Relaxed crystal structures

SrCa2Hf3N6 (C2/m), relaxed in r2SCAN:
{"group": "C2/m", "cell": {"a": 5.721, "b": 9.91, "c": 6.007, "beta": 108.5}, "sites": [["Sr", "2b", 0, 0.5, 0], ["Ca", "4g", 0, 0.1665, 0], ["Hf", "2c", 0, 0, 0.5], ["Hf", "4h", 0, 0.332, 0.5], ["N", "4i", 0.2585, 0, 0.2931], ["N", "8j", 0.2671, 0.3304, 0.2921]]}

SrCa2Ti3N6 (C2/m), relaxed in r2SCAN:
{"group": "C2/m", "cell": {"a": 5.459, "b": 9.46, "c": 5.85, "beta": 108.09}, "sites": [["Sr", "2b", 0, 0.5, 0], ["Ca", "4g", 0, 0.1661, 0], ["Ti", "2c", 0, 0, 0.5], ["Ti", "4h", 0, 0.3297, 0.5], ["N", "4i", 0.2583, 0, 0.301], ["N", "8j", 0.2709, 0.329, 0.2997]]}

SrMg2Hf3N6 (P-3m1), relaxed in r2SCAN:
{"group": "P-3m1", "cell": {"a": 3.234, "c": 16.154}, "sites": [["Sr", "1a", 0, 0, 0], ["N", "2d", "1/3", "2/3", 0.1109], ["Hf", "2d", "1/3", "2/3", 0.8147], ["N", "2c", 0, 0, 0.2592], ["Mg", "2d", "1/3", "2/3", 0.3425], ["N", "2d", "1/3", "2/3", 0.5741], ["Hf", "1b", 0, 0, 0.5]]}

SrMg2Hf3N6 (C2/m), relaxed in r2SCAN:
{"group": "C2/m", "cell": {"a": 5.642, "b": 9.769, "c": 5.746, "beta": 109.1}, "sites": [["Sr", "2b", 0, 0.5, 0], ["Mg", "4g", 0, 0.166, 0], ["Hf", "2c", 0, 0, 0.5], ["Hf", "4h", 0, 0.3311, 0.5], ["N", "4i", 0.247, 0, 0.2807], ["N", "8j", 0.2668, 0.3267, 0.2799]]}

SrSc4HfN6 (P-3m1), relaxed in r2SCAN:
{"group": "P-3m1", "cell": {"a": 3.254, "c": 16.365}, "sites": [["Sr", "1a", 0, 0, 0], ["N", "2d", "1/3", "2/3", 0.1105], ["Sc", "2d", "1/3", "2/3", 0.8259], ["N", "2c", 0, 0, 0.2694], ["Sc", "2d", "1/3", "2/3", 0.3327], ["N", "2d", "1/3", "2/3", 0.5726], ["Hf", "1b", 0, 0, 0.5]]}
